Relaxed surfaces of Co2AlSi (Fm-3m)

Miller indices refer to the conventional cell with roughly a = 5.6 Å. A slab's termination, or an adsorbate's site, needn't be the most stable one. Unless it was free, the lattice is the bulk crystal's, which may come from another functional.

A (110) slab (6 Al, 12 Co and 6 Si atoms, net moment 7.4 μB), relaxed in r2SCAN:
24
Lattice="3.9382 0 0 0 5.5695 0 0 0 23.8656" pbc="T T F"
Al 0 0 6.861
Co 1.969 1.431 7.062
Si 0 2.785 7.06
Co 1.969 4.138 7.062
Si 1.969 0 8.921
Co 0 1.375 9.005
Al 1.969 2.785 8.991
Co 0 4.195 9.005
Co 1.969 1.388 10.946
Si 0 2.785 10.946
Co 1.969 4.182 10.946
Al 0 0 10.961
Si 1.969 0 12.919
Co 0 1.397 12.92
Al 1.969 2.785 12.904
Co 0 4.172 12.92
Al 0 0 14.875
Co 1.969 1.41 14.86
Si 0 2.785 14.944
Co 1.969 4.159 14.86
Si 1.969 0 16.806
Co 0 1.353 16.803
Co 0 4.216 16.803
Al 1.969 2.785 17.005

A (331) slab (16 Al, 32 Co and 16 Si atoms, net moment 14.7 μB), relaxed in r2SCAN:
64
Lattice="3.9382 0 0 0 17.1664 0 0 0 24.2418" pbc="T T F"
Al 0 0.015 7.045
Co 0 7.118 7.469
Co 1.969 15.75 7.472
Si 1.969 5.868 7.74
Si 0 14.462 7.669
Co 0 4.53 8.04
Al 1.969 3.066 8.07
Al 0 11.751 8.094
Co 1.969 13.177 8.051
Co 1.969 10.396 8.628
Co 0 1.805 8.679
Si 1.969 0.47 8.849
Si 0 9.025 8.924
Co 1.969 7.733 9.211
Co 0 16.285 9.312
Al 0 6.317 9.622
Al 1.969 14.916 9.625
Co 1.969 4.936 9.906
Co 0 13.545 9.925
Si 0 3.618 10.177
Si 1.969 12.18 10.153
Co 1.969 2.274 10.508
Co 0 10.863 10.507
Al 1.969 9.497 10.827
Al 0 0.916 10.855
Co 0 8.137 11.174
Co 1.969 16.731 11.17
Si 1.969 6.779 11.471
Si 0 15.355 11.503
Co 0 5.415 11.822
Co 1.969 13.992 11.818
Al 1.969 4.071 12.121
Al 0 12.643 12.12
Co 0 2.722 12.424
Co 1.969 11.299 12.419
Si 1.969 1.359 12.739
Si 0 9.936 12.771
Co 1.969 8.578 13.068
Co 0 17.15 13.072
Al 0 7.218 13.415
Al 1.969 15.799 13.387
Co 1.969 5.852 13.735
Co 0 14.441 13.734
Si 0 4.535 14.089
Si 1.969 13.096 14.065
Co 1.969 3.169 14.317
Co 0 11.778 14.336
Al 0 1.798 14.617
Al 1.969 10.397 14.62
Co 1.969 0.429 14.93
Co 0 8.982 15.031
Si 1.969 7.69 15.318
Si 0 16.244 15.393
Co 0 6.319 15.614
Co 1.969 14.91 15.563
Al 1.969 4.963 16.148
Co 0 3.537 16.191
Co 1.969 12.185 16.202
Al 0 13.649 16.172
Si 0 10.847 16.501
Si 1.969 2.253 16.573
Co 0 0.965 16.769
Co 1.969 9.597 16.772
Al 1.969 16.7 17.197

A (111) slab (8 Al, 16 Co and 8 Si atoms, net moment 11 μB), relaxed in r2SCAN with the first 10 atoms held:
32
Lattice="3.9382 0 0 0 6.8212 0 0 0 26.8822" pbc="T T F"
Co 0 0 11.833
Co 1.969 3.411 11.833
Al 0 2.274 12.637
Al 1.969 5.684 12.637
Co 1.969 1.137 13.441
Co 0 4.547 13.441
Si 0 0 14.245
Si 1.969 3.411 14.245
Co 0 2.274 15.049
Co 1.969 5.684 15.049
Co 0 6.815 7.175
Si 1.969 5.657 7.847
Si 0 2.27 7.897
Co 1.969 1.093 8.584
Co 0 4.572 8.582
Al 1.969 3.396 9.264
Al 0 0.008 9.498
Co 0 2.305 10.232
Co 1.969 5.651 10.228
Si 1.969 1.149 11.012
Si 0 4.539 11.018
Al 1.969 1.146 15.839
Al 0 4.536 15.879
Co 0 0.01 16.674
Co 1.969 3.396 16.709
Si 1.969 5.674 17.355
Si 0 2.288 17.509
Co 1.969 1.088 18.205
Co 0 4.607 18.308
Al 0 0.231 19.237
Al 1.969 3.238 19.181
Co 1.969 5.644 19.616

A (211) slab (9 Al, 18 Co and 9 Si atoms, net moment 12.8 μB), relaxed in r2SCAN:
36
Lattice="3.9382 0 0 0 9.6467 0 0 0 23.115" pbc="T T F"
Al 1.969 3.274 6.93
Co 1.969 0.854 7.09
Co 1.969 5.738 7.129
Si 1.969 8.075 7.106
Al 0 9.604 8.033
Co 0 2.383 8.124
Si 0 4.819 8.098
Co 0 7.182 8.159
Si 1.969 1.611 9.271
Co 1.969 4.01 9.271
Al 1.969 6.437 9.343
Co 1.969 8.844 9.321
Co 0 0.789 10.41
Al 0 3.203 10.381
Co 0 5.614 10.449
Si 0 8.034 10.42
Co 1.969 2.406 11.531
Al 1.969 0 11.557
Si 1.969 4.823 11.557
Co 1.969 7.241 11.584
Si 0 1.612 12.695
Co 0 4.033 12.666
Al 0 6.444 12.734
Co 0 8.858 12.705
Co 1.969 0.802 13.794
Al 1.969 3.21 13.772
Co 1.969 5.637 13.844
Si 1.969 8.036 13.843
Co 0 2.465 14.956
Si 0 4.828 15.017
Co 0 7.264 14.991
Al 0 0.042 15.082
Si 1.969 1.572 16.009
Co 1.969 3.908 15.986
Co 1.969 8.793 16.025
Al 1.969 6.373 16.185
